Relaxed structures from a DFT study of interstitial H near the interface of amorphous HfO2 on amorphous InGaZnO4

They can include metastable forms and reference structures, such as a clean host or a free molecule. Learned potentials proposed many of the starting structures, and made any amorphous part.

A periodic cell (Ga20HHf40In20O160Zn20, charge +1), relaxed in r2SCAN:
261
Lattice="11 0 0 0 11 0 0 0 26.3517" pbc="T T T"
O 7.894 1.063 0.048
O 6.073 8.407 0.109
In 1.739 9.326 0.254
O 4.399 5.718 0.441
O 5.197 0.092 0.457
Ga 0.879 4.353 0.713
O 3.457 8.28 0.671
In 9.55 2.177 0.899
O 10.382 5.605 0.886
Zn 5.246 2.034 0.998
O 0.222 7.974 1.127
O 7.638 9.801 1.534
Zn 6.988 7.514 1.61
O 7.191 5.442 1.7
In 4.855 9.584 1.829
O 0.749 10.313 1.85
In 1.889 1.059 1.913
In 9.704 9.579 1.87
O 0.748 2.852 1.972
O 1.854 5.378 1.984
Zn 7.282 0.618 2.074
O 3.667 2.168 2.192
Ga 9.005 5.526 2.242
In 3.654 6.611 2.216
O 6.637 2.439 2.346
O 8.8 7.475 2.302
Ga 0.667 6.783 2.482
O 9.27 0.87 2.648
O 9.232 3.676 2.646
O 5.369 7.766 2.793
O 3.207 10.462 2.828
Zn 2.965 3.79 2.896
Zn 6.203 4.221 2.912
O 2.001 7.845 3.129
O 5.851 10.88 3.397
O 4.517 4.896 3.467
O 10.469 5.945 3.643
Ga 1.622 9.632 3.583
Zn 4.233 0.953 3.716
In 0.11 3.855 3.791
Zn 8.157 2.466 3.856
O 10.343 9.307 3.931
O 1.23 0.636 4.098
O 7.67 6.004 4.534
In 9.129 7.619 4.522
In 10.197 0.393 4.601
O 2.001 4.006 4.58
In 5.792 7.201 4.767
Ga 6.838 10.395 4.843
O 6.774 3.284 5.026
O 3.674 6.826 4.953
O 7.298 8.668 4.987
O 8.17 0.693 5.229
O 10.195 2.651 5.196
O 3.74 1.748 5.394
O 2.069 9.448 5.441
In 3.652 4.812 5.557
Ga 7.268 4.823 5.889
In 2.023 0.639 6.096
Zn 5.431 2.175 6.065
Ga 2.997 8.019 6.128
O 5.972 0.097 6.332
O 5.64 5.608 6.323
O 9.918 7.534 6.479
O 10.962 10.758 6.501
O 4.759 8.473 6.716
Zn 0.389 8.816 6.772
Ga 10.627 3.07 6.944
Ga 7.732 0.986 7.085
O 0.074 4.782 7.426
O 8.338 4.901 7.393
O 1.823 7.45 7.41
Ga 4.874 10.146 7.472
O 0.993 1.939 7.611
O 3.276 4.5 7.582
Ga 9.76 6.11 7.584
O 6.458 2.257 7.704
Zn 5.545 6.963 7.733
O 3.14 10.733 7.711
O 9.187 2.176 7.763
Zn 1.741 5.623 8.087
O 8.45 10.604 8.075
In 10.392 0.407 8.444
O 7.191 7.264 8.689
O 0.584 9.549 8.839
In 7.792 3.472 8.919
O 5.737 10.407 9.054
Zn 2.013 2.277 9.169
Ga 4.191 4.527 9.263
O 4.503 6.435 9.266
O 10.25 6.684 9.33
In 7.554 9.187 9.253
Ga 2.37 9.995 9.25
Zn 5.494 1.391 9.434
O 3.924 2.669 9.553
O 6.087 4.466 10.019
O 3.632 8.898 9.997
O 2.389 5.391 10.113
Ga 10.887 8.342 10.069
O 2.147 0.463 10.288
O 7.169 1.958 10.273
O 10.079 0.936 10.417
Ga 3.143 7.136 10.54
O 9.027 3.968 10.568
In 6.322 6.584 10.552
O 9.261 9.037 10.607
Ga 9.629 5.692 10.772
O 1.327 2.745 10.959
O 1.38 7.899 11.072
O 6.484 8.765 11.097
Ga 4.913 9.839 11.091
In 8.288 0.63 11.349
O 5.065 0.667 11.315
Zn 0.635 0.593 11.552
In 3.385 1.824 11.568
Ga 1.696 4.403 11.632
O 8.173 6.415 11.621
Zn 6.725 3.316 11.697
O 10.989 5.205 11.911
O 4.537 6.737 11.887
O 3.482 3.902 12.144
In 9.84 3.215 12.418
In 8.554 8.424 12.541
O 0.273 9.946 12.569
O 4.218 9.405 12.771
O 7.905 2.151 12.884
Ga 4.452 5.211 12.883
Ga 1.037 8.318 12.953
O 8.086 10.491 13.031
O 10.739 1.542 13.198
O 6.174 4.507 13.152
O 2.628 0.989 13.315
O 1.997 6.681 13.436
O 10.374 7.471 13.36
Zn 5.497 8.217 13.45
O 1.167 3.905 13.596
Zn 7.751 5.768 13.696
O 7.197 7.598 13.844
Zn 10.215 10.691 13.931
O 9.377 4.58 13.983
Hf 0.212 5.709 14.113
Zn 3.274 10.305 14.144
Hf 1.392 2.089 14.418
Hf 7.413 0.962 14.616
O 4.237 5.494 14.715
O 1.835 8.847 14.735
O 5.643 2.244 15.071
Hf 2.971 7.127 15.243
O 4.696 8.191 15.299
Hf 5.659 4.224 15.39
O 8.948 10.865 15.4
O 0.654 0.307 15.52
O 8.424 2.344 15.713
O 7.339 5.177 15.682
O 6.077 10.818 15.718
O 2.849 2.537 15.824
O 1.64 5.659 15.834
O 0.084 2.787 15.935
O 10.188 5.999 15.911
O 3.352 10.687 16.062
Hf 9.183 4.246 16.182
Hf 4.528 1.232 16.518
Hf 9.993 1.137 16.572
Hf 1.314 9.736 16.698
Hf 5.804 9.027 16.75
O 7.489 8.06 16.938
O 2.373 7.827 17.139
O 10.768 8.274 17.096
O 5.318 4.28 17.327
Hf 1.742 3.238 17.418
Hf 0.56 6.452 17.412
O 10.993 4.357 17.685
O 10.455 10.597 17.842
O 5.043 7.378 17.899
O 5.85 1.466 18.029
O 8.341 4.642 17.951
Hf 6.749 6.112 18.129
Hf 9.024 8.779 18.14
O 9.347 2.029 18.286
O 3.462 2.276 18.261
H 3.171 5.504 18.311
O 2.248 10.244 18.35
O 2.285 5.17 18.532
O 5.108 9.917 18.511
O 1.018 1.876 18.578
O 7.967 10.435 18.576
Hf 3.543 8.526 19.022
Hf 5.224 3.201 19.154
O 8.1 7.187 19.188
Hf 9.854 3.828 19.303
O 10.608 6.131 19.307
Hf 9.662 0.479 19.634
Hf 2.57 0.826 19.681
O 5.838 5.286 19.673
O 1.671 7.772 19.701
Hf 6.319 0.254 19.754
O 9.972 8.86 19.983
O 6.859 2.503 20.153
O 4.569 1.282 20.364
O 8.652 4.805 20.539
Hf 1.356 5.846 20.478
O 0.496 0.172 20.604
O 0.515 4.029 20.647
O 3.015 9.94 20.612
O 4.255 7.586 20.651
O 9.706 2.257 20.76
O 4.16 3.841 20.781
O 8.126 0.192 20.933
Hf 9.241 6.733 20.9
Hf 0.763 9.15 21.059
O 2.275 1.985 21.366
O 5.991 9.931 21.437
Hf 4.685 5.722 21.607
Hf 7.551 3.544 21.73
O 0.165 6.998 21.768
Hf 0.396 2.255 21.879
O 7.893 7.845 21.855
O 2.551 5.955 22.037
Hf 4.131 2.34 22.32
O 6.528 5.212 22.269
Hf 4.184 9.23 22.263
Hf 7.899 9.794 22.4
O 2.073 8.706 22.593
O 10.099 9.544 22.56
O 4.039 0.228 22.835
O 6.165 2.43 22.858
O 8.965 5.668 22.864
O 5.095 7.39 23.087
O 4.161 4.297 23.211
O 8.712 2.913 23.263
O 0.61 0.83 23.439
O 0.414 3.423 23.502
Hf 1.538 7.002 23.517
Hf 7.257 6.732 23.564
O 8.53 0.119 24.001
O 7.263 8.77 24.117
O 3.262 2.122 24.281
Hf 9.686 4.439 24.354
Hf 10.405 10.428 24.379
O 3.968 9.269 24.503
O 6.13 0.314 24.556
Hf 7.305 2.013 24.585
O 0.096 6.035 24.615
O 2.959 6.356 24.726
Hf 4.13 0.247 24.869
O 5.897 5.838 24.879
O 0.628 8.631 24.893
Hf 1.209 2.072 24.999
Hf 4.016 4.357 25.184
O 8.486 6.351 25.269
Hf 4.601 7.429 25.33
O 8.237 3.62 25.617
O 5.572 3.058 25.715
Hf 7.276 10.037 25.793
O 10.802 0.812 25.91
O 10.749 3.352 25.911
Hf 10.15 7.283 25.887
O 9.31 9.262 25.904
O 2.267 3.699 26.003
O 2.386 0.396 26.107
Zn 6.868 4.857 26.252

A periodic cell (Ga20HHf40In20O160Zn20, net moment 1 μB), relaxed in r2SCAN:
261
Lattice="11 0 0 0 11 0 0 0 26.3517" pbc="T T T"
O 7.877 1.056 0.06
O 6.053 8.408 0.111
In 1.724 9.325 0.242
O 4.383 5.718 0.447
O 5.182 0.099 0.474
Ga 0.87 4.353 0.718
O 3.436 8.277 0.683
In 9.532 2.176 0.891
O 10.378 5.614 0.897
Zn 5.232 2.041 0.998
O 0.203 7.978 1.126
O 7.626 9.791 1.541
Zn 6.974 7.508 1.6
O 7.181 5.437 1.692
In 4.841 9.577 1.826
In 1.881 1.056 1.91
In 9.694 9.575 1.865
O 0.741 10.31 1.856
O 0.75 2.855 1.986
O 1.84 5.377 1.994
Zn 7.264 0.612 2.065
O 3.657 2.167 2.202
Ga 8.992 5.526 2.243
In 3.638 6.611 2.213
O 8.782 7.469 2.312
O 6.622 2.438 2.355
Ga 0.648 6.782 2.476
O 9.223 3.678 2.647
O 9.253 0.879 2.654
O 5.359 7.76 2.795
O 3.2 10.458 2.837
Zn 2.948 3.788 2.9
Zn 6.186 4.224 2.898
O 1.981 7.839 3.138
O 5.844 10.875 3.401
O 4.506 4.891 3.474
Ga 1.614 9.629 3.582
Zn 4.228 0.951 3.717
O 10.457 5.946 3.651
Zn 8.142 2.46 3.844
In 0.1 3.858 3.793
O 10.325 9.309 3.933
O 1.223 0.633 4.102
O 7.662 5.999 4.536
In 9.119 7.618 4.524
In 10.19 0.394 4.599
O 1.991 4.005 4.591
In 5.784 7.194 4.765
Ga 6.834 10.391 4.844
O 6.773 3.276 5.033
O 3.667 6.823 4.959
O 7.287 8.663 4.996
O 8.166 0.687 5.234
O 10.193 2.65 5.201
O 3.737 1.745 5.399
O 2.061 9.444 5.443
In 3.645 4.808 5.561
Ga 7.263 4.817 5.891
In 2.019 0.636 6.096
Zn 5.429 2.17 6.067
Ga 2.991 8.017 6.132
O 5.966 0.096 6.33
O 5.636 5.604 6.326
O 9.913 7.532 6.48
O 10.958 10.758 6.503
O 4.753 8.471 6.719
Zn 0.384 8.815 6.775
Ga 10.628 3.069 6.946
Ga 7.733 0.983 7.088
O 0.072 4.782 7.431
O 8.337 4.899 7.392
O 1.817 7.446 7.412
Ga 4.872 10.145 7.473
O 0.994 1.939 7.611
O 3.273 4.497 7.585
Ga 9.757 6.111 7.588
O 6.46 2.254 7.706
Zn 5.551 6.963 7.734
O 3.137 10.73 7.711
O 9.188 2.175 7.767
Zn 1.739 5.621 8.098
O 8.453 10.601 8.074
In 10.394 0.405 8.447
O 7.196 7.265 8.688
O 0.586 9.547 8.84
In 7.793 3.471 8.924
O 5.743 10.409 9.047
Zn 2.018 2.281 9.168
Ga 4.195 4.529 9.266
O 4.505 6.438 9.262
O 10.252 6.685 9.331
In 7.555 9.189 9.258
Ga 2.37 9.996 9.257
Zn 5.497 1.388 9.44
O 3.93 2.67 9.552
O 6.092 4.471 10.011
O 3.636 8.901 10.001
O 2.394 5.391 10.112
Ga 10.89 8.342 10.075
O 2.145 0.467 10.287
O 7.171 1.957 10.279
O 10.086 0.935 10.418
Ga 3.148 7.136 10.542
O 9.028 3.967 10.575
In 6.325 6.587 10.557
O 9.264 9.04 10.607
Ga 9.63 5.692 10.776
O 1.335 2.754 10.952
O 1.387 7.9 11.07
O 6.482 8.764 11.09
Ga 4.915 9.834 11.104
O 5.058 0.662 11.309
In 8.301 0.636 11.361
Zn 0.643 0.598 11.562
In 3.386 1.829 11.572
Ga 1.702 4.408 11.641
O 8.179 6.426 11.618
Zn 6.746 3.322 11.704
O 10.997 5.213 11.905
O 4.538 6.737 11.88
O 3.492 3.907 12.142
In 9.862 3.215 12.43
In 8.571 8.434 12.552
O 0.275 9.937 12.56
O 4.228 9.403 12.784
O 7.925 2.155 12.885
Ga 4.458 5.219 12.887
Ga 1.052 8.314 12.959
O 8.056 10.489 13.026
O 6.183 4.517 13.139
O 10.768 1.541 13.195
O 2.637 0.99 13.317
O 2.008 6.68 13.435
O 10.383 7.476 13.36
Zn 5.512 8.237 13.488
O 1.17 3.903 13.585
Zn 7.761 5.77 13.705
O 7.209 7.601 13.842
O 9.385 4.58 13.977
Zn 10.277 10.697 13.96
Hf 0.214 5.712 14.12
Zn 3.28 10.306 14.156
Hf 1.424 2.102 14.446
Hf 7.424 0.954 14.62
O 4.25 5.502 14.716
O 1.848 8.845 14.734
O 5.656 2.243 15.06
Hf 2.979 7.123 15.263
O 4.706 8.197 15.325
Hf 5.667 4.222 15.393
O 8.972 10.866 15.387
O 0.674 0.299 15.515
O 8.434 2.341 15.715
O 7.343 5.184 15.67
O 6.095 10.819 15.723
O 2.877 2.586 15.828
O 1.629 5.652 15.809
O 0.098 2.777 15.926
O 10.18 6.004 15.903
O 3.361 10.712 16.061
Hf 9.185 4.248 16.194
Hf 4.531 1.25 16.52
Hf 10.006 1.142 16.574
Hf 1.314 9.722 16.716
Hf 5.83 9.031 16.776
O 7.511 8.046 16.928
O 2.387 7.832 17.136
O 10.794 8.256 17.118
O 5.372 4.26 17.324
Hf 1.753 3.301 17.45
Hf 0.575 6.405 17.425
O 10.893 4.329 17.646
O 10.483 10.593 17.827
O 5.085 7.397 17.919
O 5.86 1.461 18.032
O 8.313 4.615 17.959
Hf 6.756 6.103 18.135
Hf 9.04 8.756 18.14
O 9.338 1.991 18.292
O 3.471 2.269 18.256
O 2.264 10.245 18.35
O 2.093 5.116 18.508
O 5.108 9.915 18.528
O 1.024 1.935 18.627
O 7.965 10.406 18.558
Hf 3.551 8.494 19.028
Hf 5.229 3.196 19.144
O 8.119 7.178 19.192
Hf 9.839 3.793 19.311
O 10.601 6.126 19.313
H 3.353 5.698 19.488
Hf 9.676 0.435 19.638
Hf 2.567 0.828 19.683
O 5.852 5.276 19.678
O 1.673 7.784 19.706
Hf 6.318 0.246 19.754
O 9.98 8.909 19.979
O 6.854 2.499 20.164
O 4.564 1.258 20.365
Hf 1.404 5.794 20.396
O 8.646 4.787 20.546
O 0.512 0.168 20.611
O 2.989 9.936 20.626
O 0.459 4.034 20.705
O 4.311 7.668 20.7
O 9.712 2.211 20.754
O 4.201 3.795 20.801
O 8.124 0.17 20.92
Hf 9.261 6.708 20.91
Hf 0.792 9.133 21.054
O 2.276 1.992 21.374
O 5.992 9.946 21.461
Hf 4.632 5.724 21.554
Hf 7.507 3.571 21.734
O 0.166 7.018 21.757
Hf 0.391 2.247 21.871
O 7.9 7.838 21.855
O 2.541 5.946 22.031
Hf 4.125 2.328 22.33
O 6.482 5.231 22.262
Hf 4.183 9.233 22.271
Hf 7.9 9.786 22.395
O 2.076 8.699 22.615
O 10.081 9.553 22.573
O 4.029 0.233 22.851
O 6.153 2.426 22.879
O 8.937 5.656 22.867
O 5.079 7.402 23.117
O 8.691 2.918 23.247
O 4.135 4.291 23.209
O 0.61 0.822 23.453
O 0.394 3.406 23.517
Hf 1.52 6.98 23.48
Hf 7.227 6.734 23.555
O 8.516 0.131 24.008
O 7.261 8.77 24.119
O 3.251 2.126 24.303
Hf 9.677 4.428 24.342
Hf 10.396 10.428 24.375
O 3.947 9.277 24.531
O 6.117 0.308 24.57
Hf 7.306 1.996 24.575
O 0.076 6.031 24.608
O 2.938 6.348 24.727
Hf 4.118 0.25 24.881
O 5.88 5.83 24.884
O 0.604 8.635 24.894
Hf 1.194 2.075 25.005
Hf 4.001 4.353 25.175
O 8.467 6.354 25.272
Hf 4.574 7.421 25.324
O 8.235 3.604 25.616
O 5.564 3.063 25.724
Hf 7.265 10.028 25.793
O 10.786 0.82 25.921
O 10.738 3.36 25.924
Hf 10.136 7.28 25.877
O 9.295 9.264 25.911
O 2.256 3.698 26.013
O 2.372 0.395 26.122
Zn 6.858 4.843 26.241

A periodic cell (Ga20HHf40In20O160Zn20, charge +1), relaxed in r2SCAN:
261
Lattice="11 0 0 0 11 0 0 0 26.3517" pbc="T T T"
O 7.882 1.027 0.048
O 6.067 8.379 0.102
In 1.728 9.3 0.251
O 4.394 5.695 0.433
O 5.183 0.074 0.461
Ga 0.881 4.333 0.722
O 3.45 8.256 0.665
In 9.522 2.166 0.898
O 10.376 5.584 0.881
Zn 5.236 2.017 0.998
O 0.212 7.953 1.124
O 7.629 9.774 1.53
Zn 6.983 7.498 1.609
O 7.186 5.425 1.697
In 4.843 9.564 1.828
O 0.744 10.293 1.85
In 1.883 1.04 1.918
In 9.697 9.559 1.866
O 0.765 2.845 1.992
O 1.849 5.367 1.987
Zn 7.269 0.593 2.068
O 3.663 2.151 2.197
Ga 9.001 5.512 2.239
In 3.649 6.59 2.208
O 6.636 2.426 2.339
O 8.793 7.458 2.307
Ga 0.663 6.771 2.484
O 9.258 0.855 2.644
O 9.23 3.662 2.648
O 5.362 7.748 2.79
O 3.2 10.443 2.834
Zn 2.955 3.767 2.911
Zn 6.19 4.208 2.909
O 1.996 7.832 3.129
O 5.847 10.864 3.398
O 4.506 4.887 3.47
O 10.463 5.933 3.644
Ga 1.612 9.616 3.586
Zn 4.227 0.934 3.719
Zn 8.143 2.454 3.849
In 0.106 3.847 3.795
O 10.336 9.299 3.931
O 1.223 0.625 4.096
O 7.661 6.002 4.535
In 9.122 7.612 4.522
In 10.189 0.388 4.595
O 1.996 4.003 4.596
In 5.785 7.199 4.767
Ga 6.834 10.392 4.848
O 6.764 3.284 5.019
O 3.67 6.829 4.965
O 7.292 8.665 4.992
O 8.164 0.696 5.228
O 10.197 2.646 5.203
O 3.733 1.737 5.392
O 2.056 9.441 5.446
In 3.644 4.817 5.565
Ga 7.259 4.82 5.887
In 2.013 0.639 6.095
Zn 5.42 2.176 6.06
Ga 2.993 8.021 6.14
O 5.969 0.101 6.334
O 5.633 5.607 6.33
O 9.916 7.537 6.478
O 10.954 10.763 6.499
O 4.753 8.481 6.725
Zn 0.385 8.821 6.77
Ga 10.628 3.076 6.946
Ga 7.725 0.997 7.084
O 0.065 4.788 7.442
O 8.329 4.914 7.391
O 1.817 7.457 7.423
Ga 4.867 10.156 7.476
O 0.991 1.944 7.618
O 3.268 4.509 7.593
Ga 9.753 6.119 7.588
O 6.449 2.27 7.698
Zn 5.543 6.968 7.735
O 3.132 10.741 7.712
O 9.18 2.19 7.763
Zn 1.733 5.631 8.097
O 8.443 10.62 8.08
In 10.388 0.418 8.439
O 7.183 7.282 8.696
O 0.58 9.568 8.841
In 7.786 3.486 8.912
O 5.729 10.423 9.058
Zn 2.014 2.294 9.175
Ga 4.187 4.545 9.271
O 4.495 6.453 9.271
O 10.229 6.703 9.334
In 7.542 9.207 9.259
Ga 2.364 10.016 9.259
Zn 5.486 1.405 9.441
O 3.923 2.689 9.568
O 6.083 4.49 10.022
O 3.624 8.917 10.009
O 2.384 5.41 10.127
Ga 10.874 8.362 10.065
O 2.156 0.488 10.295
O 7.161 1.979 10.266
O 10.086 0.97 10.406
Ga 3.134 7.155 10.542
O 8.984 3.999 10.592
In 6.313 6.606 10.556
O 9.253 9.067 10.607
Ga 9.602 5.722 10.782
O 1.327 2.772 10.966
O 1.367 7.916 11.067
O 6.471 8.782 11.108
Ga 4.902 9.858 11.105
O 5.06 0.681 11.324
In 8.297 0.663 11.332
Zn 0.64 0.647 11.55
In 3.39 1.851 11.585
Ga 1.689 4.43 11.649
O 8.158 6.455 11.64
Zn 6.768 3.372 11.688
O 10.969 5.231 11.913
O 4.532 6.76 11.897
O 3.479 3.927 12.164
In 9.854 3.248 12.428
In 8.533 8.464 12.544
O 0.29 9.985 12.554
O 4.199 9.419 12.784
O 7.928 2.188 12.868
Ga 4.459 5.233 12.893
Ga 1.03 8.351 12.942
O 8.064 10.525 13.007
O 10.761 1.576 13.201
O 6.194 4.549 13.16
O 2.639 1.04 13.346
O 1.978 6.715 13.431
O 10.361 7.516 13.36
Zn 5.483 8.229 13.45
O 1.15 3.949 13.599
Zn 7.75 5.819 13.744
O 7.192 7.645 13.879
Zn 10.263 10.728 13.932
O 9.357 4.612 13.996
Hf 0.187 5.755 14.119
Zn 3.263 10.344 14.15
Hf 1.401 2.145 14.454
Hf 7.427 0.985 14.582
O 4.242 5.522 14.725
O 1.822 8.883 14.743
O 5.653 2.244 15.021
Hf 2.942 7.152 15.23
O 4.681 8.193 15.316
Hf 5.673 4.229 15.37
O 8.972 10.882 15.366
O 0.684 0.341 15.533
O 8.411 2.36 15.71
O 6.137 10.805 15.684
O 2.846 2.63 15.847
O 7.326 5.22 15.769
O 1.626 5.686 15.825
O 0.047 2.808 15.921
O 10.176 6.027 15.918
O 3.421 10.729 16.064
Hf 9.231 4.239 16.179
Hf 4.495 1.327 16.504
Hf 9.986 1.149 16.564
Hf 5.793 9.107 16.692
Hf 1.281 9.745 16.715
O 7.404 8.021 17.018
O 2.394 7.87 17.145
O 10.779 8.268 17.13
O 5.263 4.136 17.27
Hf 1.778 3.381 17.485
Hf 0.585 6.428 17.455
O 10.908 4.359 17.641
H 4.376 6.428 17.705
O 10.485 10.61 17.81
O 4.971 7.174 17.872
O 5.805 1.386 18.027
O 8.359 4.56 17.972
Hf 6.937 6.03 18.107
Hf 9.022 8.766 18.146
O 9.337 1.972 18.301
O 3.441 2.263 18.265
O 2.241 10.304 18.341
O 2.145 5.182 18.547
O 5.131 9.754 18.513
O 7.952 10.417 18.545
O 0.998 2.062 18.708
Hf 5.221 3.175 19.147
Hf 3.447 8.56 19.071
O 8.184 7.142 19.197
Hf 9.9 3.736 19.316
O 10.601 6.11 19.335
Hf 9.668 0.406 19.649
O 5.904 5.215 19.595
Hf 2.537 0.87 19.69
O 1.603 7.799 19.703
Hf 6.313 0.214 19.757
O 9.957 9.018 19.954
O 6.844 2.433 20.147
O 4.546 1.247 20.361
Hf 1.4 5.776 20.388
O 8.66 4.715 20.53
O 0.521 0.178 20.616
O 4.236 7.565 20.629
O 3.001 9.931 20.611
O 0.45 4.039 20.749
O 9.697 2.185 20.782
O 4.181 3.821 20.775
O 8.102 0.151 20.925
Hf 9.274 6.61 20.953
Hf 0.734 9.139 21.091
O 2.274 2.001 21.398
O 5.985 9.888 21.434
Hf 4.678 5.699 21.587
Hf 7.542 3.484 21.72
O 0.156 7.009 21.766
O 7.93 7.797 21.845
Hf 0.385 2.225 21.899
O 2.557 5.927 21.999
O 6.53 5.179 22.237
Hf 4.129 2.315 22.325
Hf 4.181 9.203 22.27
Hf 7.904 9.746 22.39
O 2.082 8.678 22.598
O 10.098 9.533 22.562
O 4.031 0.201 22.837
O 6.159 2.393 22.862
O 8.966 5.613 22.86
O 5.097 7.354 23.069
O 4.162 4.275 23.201
O 8.697 2.885 23.275
O 0.615 0.796 23.456
O 0.403 3.381 23.536
Hf 1.535 6.954 23.473
Hf 7.25 6.694 23.552
O 8.518 0.081 23.999
O 7.254 8.731 24.102
O 3.269 2.104 24.292
Hf 9.689 4.4 24.37
Hf 10.397 10.405 24.392
O 3.977 9.24 24.498
O 6.121 0.284 24.56
Hf 7.294 1.982 24.593
O 0.096 6.003 24.605
O 2.961 6.32 24.704
Hf 4.123 0.22 24.871
O 5.896 5.807 24.871
O 0.616 8.609 24.889
Hf 1.206 2.043 25.016
Hf 4.007 4.331 25.174
O 8.488 6.317 25.253
Hf 4.593 7.396 25.324
O 8.243 3.58 25.643
O 5.574 3.038 25.714
Hf 7.27 10.002 25.786
O 10.787 0.788 25.919
O 10.751 3.324 25.934
Hf 10.152 7.254 25.875
O 9.297 9.23 25.902
O 2.265 3.675 26.009
O 2.378 0.369 26.109
Zn 6.862 4.827 26.251
